Relaxed point defects in HgZnTe2 (P-4m2)

Each is one defect in a periodic cell, named by the atoms that it adds and removes. Nearby atoms may have rearranged, and its site needn't be the most stable one. Unless it was free, the lattice is the bulk crystal's, which may come from another functional.

One Zn vacancy (Hg16Te32Zn15), relaxed in r2SCAN+rVV10:
63
Lattice="0 0 12.6819 -8.8785 -8.8785 -6.341 8.8785 -8.8785 6.341" pbc="T T T"
Zn -6.659 -11.047 -3.108
Te -6.659 -8.735 -1.885
Hg -8.724 -8.906 -0.066
Hg -4.594 -8.906 -0.066
Hg -4.43 -13.309 0
Hg -0.03 -8.908 0
Hg -0.03 -4.409 0
Hg -0.027 -17.603 0.066
Hg -0.027 -13.472 0.066
Te -4.441 -11.085 1.723
Te 0.011 -11.124 1.714
Te -4.449 -6.659 1.683
Te 0 -6.659 1.71
Te 0.011 -2.194 1.714
Te 0.143 -15.537 1.885
Zn -2.169 -15.537 3.108
Zn -2.237 -6.659 3.148
Zn -6.659 -11.081 3.193
Zn -2.204 -11.114 3.17
Zn 2.22 -11.149 3.233
Zn -6.659 -6.659 3.17
Zn 2.22 -6.659 3.166
Zn -2.204 -2.204 3.17
Te 2.22 -13.461 4.456
Te -2.194 -13.329 4.627
Te -2.233 -8.877 4.618
Te 2.22 -8.881 4.621
Te -2.233 -4.441 4.618
Te 2.22 -4.437 4.621
Te -6.659 -8.869 4.658
Hg -4.409 -13.288 6.341
Hg 0.154 -13.29 6.275
Hg 4.285 -13.29 6.275
Hg -0.009 -8.888 6.341
Hg 4.449 -8.888 6.341
Hg -0.009 -4.43 6.341
Hg -4.412 -8.724 6.407
Hg -4.412 -4.594 6.407
Te 0.01 -15.537 8.024
Te -4.45 -11.072 8.055
Te 0.001 -11.112 8.064
Te 4.438 -11.112 8.064
Te -0.003 -6.659 8.061
Te 4.442 -6.659 8.061
Te 0.001 -2.206 8.064
Te -4.582 -6.659 8.226
Zn -2.27 -6.659 9.449
Zn -2.203 -15.537 9.489
Zn -2.235 -11.083 9.511
Zn 2.22 -11.115 9.534
Zn 2.22 -6.659 9.516
Zn -2.235 -2.235 9.511
Te -2.206 -13.319 10.959
Te 2.22 -13.327 10.999
Te -2.246 -8.868 10.968
Te 2.22 -8.879 10.972
Te 6.685 -8.868 10.968
Te -2.246 -4.45 10.968
Te 2.22 -4.439 10.972
Hg 4.469 -8.908 12.682
Te 4.428 -11.124 14.396
Te 4.44 -6.659 14.391
Te 6.672 -8.877 17.3
